Relaxed surfaces of NiGe (Pnma)

Miller indices refer to the conventional cell with roughly a = 5.4 Å, b = 3.4 Å, c = 5.8 Å. A slab's termination, or an adsorbate's site, needn't be the most stable one. Unless it was free, the lattice is the bulk crystal's, which may come from another functional.

A (011) slab (12 Ge and 12 Ni atoms), relaxed in RPBE:
24
Lattice="5.4494 0 0 0 6.866 0 0 0 22.0279" pbc="T T F"
Ge 3.701 0.695 7.068
Ge 4.473 4.128 7.068
Ni 5.413 2.077 7.994
Ni 2.762 5.51 7.994
Ni 2.799 2.756 8.185
Ni 5.375 6.189 8.185
Ge 1.695 0.719 8.917
Ge 1.03 4.152 8.917
Ge 4.366 2.546 10.054
Ge 3.808 5.979 10.054
Ni 0.036 0.554 10.859
Ni 2.689 3.987 10.859
Ni 2.76 1.095 11.169
Ni 5.414 4.528 11.169
Ge 1.083 2.536 11.974
Ge 1.642 5.969 11.974
Ge 4.42 0.93 13.111
Ge 3.754 4.363 13.111
Ni 2.65 2.327 13.843
Ni 0.074 5.76 13.843
Ni 0.037 3.006 14.034
Ni 2.688 6.439 14.034
Ge 0.977 0.954 14.959
Ge 1.748 4.387 14.959

A (011) slab with H added as an adsorbate (24 Ge, 1 H and 24 Ni atoms), relaxed in RPBE with the first 24 atoms held:
49
Lattice="5.4494 6.866 0 -5.4494 6.866 0 0 0 22.0279" pbc="T T F"
Ge -0.977 4.128 5.818
Ge -1.748 7.561 5.818
Ge 3.701 7.561 5.818
Ge -0.977 10.994 5.818
Ni -0.037 2.077 6.744
Ni -2.688 5.51 6.744
Ni 2.762 5.51 6.744
Ni -0.037 8.943 6.744
Ni -0.074 6.189 6.935
Ni -2.65 9.622 6.935
Ni 2.799 9.622 6.935
Ni -0.074 13.055 6.935
Ge 1.03 4.152 7.667
Ge -3.754 7.585 7.667
Ge 1.695 7.585 7.667
Ge 1.03 11.018 7.667
Ge -1.083 2.546 8.804
Ge -1.642 5.979 8.804
Ge 3.808 5.979 8.804
Ge -1.083 9.412 8.804
Ni 0.036 0.554 9.609
Ni -2.76 3.987 9.609
Ni 2.689 3.987 9.609
Ni 0.036 7.42 9.609
Ni -0.045 4.519 9.932
Ni -2.694 7.96 9.912
Ni 2.763 7.96 9.909
Ni -0.036 11.397 9.924
Ge 1.087 2.532 10.733
Ge -3.807 5.974 10.726
Ge 1.647 5.96 10.708
Ge 1.091 9.41 10.702
Ge -1.715 4.349 11.868
Ge -1.028 7.791 11.88
Ge 4.394 7.801 11.858
Ge -1.718 11.229 11.859
Ni 0.068 5.747 12.564
Ni -2.799 9.185 12.601
Ni 2.621 9.198 12.632
Ni 0.056 12.628 12.575
Ni 0.031 9.877 12.743
Ni 0.026 2.999 12.786
Ni -2.764 6.433 12.788
Ni 2.683 6.416 12.785
Ge 1.731 4.389 13.709
Ge -4.484 7.814 13.701
Ge 0.99 7.788 13.712
Ge 1.725 11.253 13.702
H 0.505 7.805 15.199

A (011) slab with H added as an adsorbate (24 Ge, 1 H and 24 Ni atoms), relaxed in RPBE with the first 24 atoms held:
49
Lattice="5.4494 6.866 0 -5.4494 6.866 0 0 0 22.0279" pbc="T T F"
Ge -0.977 4.128 5.818
Ge -1.748 7.561 5.818
Ge 3.701 7.561 5.818
Ge -0.977 10.994 5.818
Ni -0.037 2.077 6.744
Ni -2.688 5.51 6.744
Ni 2.762 5.51 6.744
Ni -0.037 8.943 6.744
Ni -0.074 6.189 6.935
Ni -2.65 9.622 6.935
Ni 2.799 9.622 6.935
Ni -0.074 13.055 6.935
Ge 1.03 4.152 7.667
Ge -3.754 7.585 7.667
Ge 1.695 7.585 7.667
Ge 1.03 11.018 7.667
Ge -1.083 2.546 8.804
Ge -1.642 5.979 8.804
Ge 3.808 5.979 8.804
Ge -1.083 9.412 8.804
Ni 0.036 0.554 9.609
Ni -2.76 3.987 9.609
Ni 2.689 3.987 9.609
Ni 0.036 7.42 9.609
Ni -0.037 4.533 9.927
Ni 2.762 7.946 9.928
Ni -2.701 7.969 9.907
Ni -0.023 11.397 9.929
Ge 1.076 2.539 10.721
Ge 1.101 9.405 10.732
Ge -3.788 5.978 10.757
Ge 1.617 5.972 10.762
Ge -1.69 4.281 11.803
Ge -1.038 7.831 11.801
Ge 4.422 7.752 11.883
Ge -1.699 11.26 11.875
Ni -2.801 9.21 12.572
Ni 2.66 9.162 12.61
Ni 0.125 12.596 12.612
Ni -0.049 5.781 12.692
Ni 0.04 2.963 12.797
Ni 2.636 6.456 12.815
Ni 0.01 9.86 12.775
Ni -2.663 6.362 12.876
Ge 1.717 4.395 13.708
Ge -4.418 7.789 13.694
Ge 1.749 11.177 13.726
H -1.282 6.069 13.752
Ge 0.963 7.861 13.768

A (011) slab with CH3 added as an adsorbate (1 C, 24 Ge, 3 H and 24 Ni atoms), relaxed in RPBE with the first 24 atoms held:
52
Lattice="5.4494 6.866 0 -5.4494 6.866 0 0 0 22.0279" pbc="T T F"
Ge -0.977 4.128 5.818
Ge -1.748 7.561 5.818
Ge 3.701 7.561 5.818
Ge -0.977 10.994 5.818
Ni -0.037 2.077 6.744
Ni -2.688 5.51 6.744
Ni 2.762 5.51 6.744
Ni -0.037 8.943 6.744
Ni -0.074 6.189 6.935
Ni -2.65 9.622 6.935
Ni 2.799 9.622 6.935
Ni -0.074 13.055 6.935
Ge 1.03 4.152 7.667
Ge -3.754 7.585 7.667
Ge 1.695 7.585 7.667
Ge 1.03 11.018 7.667
Ge -1.083 2.546 8.804
Ge -1.642 5.979 8.804
Ge 3.808 5.979 8.804
Ge -1.083 9.412 8.804
Ni 0.036 0.554 9.609
Ni -2.76 3.987 9.609
Ni 2.689 3.987 9.609
Ni 0.036 7.42 9.609
Ni -0.045 4.52 9.929
Ni -2.693 7.961 9.913
Ni 2.763 7.959 9.908
Ni -0.035 11.397 9.921
Ge 1.085 2.532 10.73
Ge -3.807 5.974 10.723
Ge 1.645 5.961 10.708
Ge 1.09 9.408 10.7
Ge -1.713 4.356 11.868
Ge -1.022 7.799 11.881
Ge 4.392 7.806 11.86
Ge -1.715 11.233 11.855
Ni 0.07 5.756 12.571
Ni -2.799 9.188 12.595
Ni 2.617 9.202 12.629
Ni 0.055 12.634 12.57
Ni 0.036 9.881 12.741
Ni 0.024 3.003 12.782
Ni -2.763 6.441 12.783
Ni 2.678 6.424 12.783
Ge 1.736 4.386 13.699
Ge -4.482 7.818 13.702
Ge 0.993 7.796 13.744
Ge 1.726 11.265 13.696
C 0.468 7.818 15.681
H -0.56 8.183 15.789
H 0.547 6.801 16.082
H 1.157 8.486 16.215
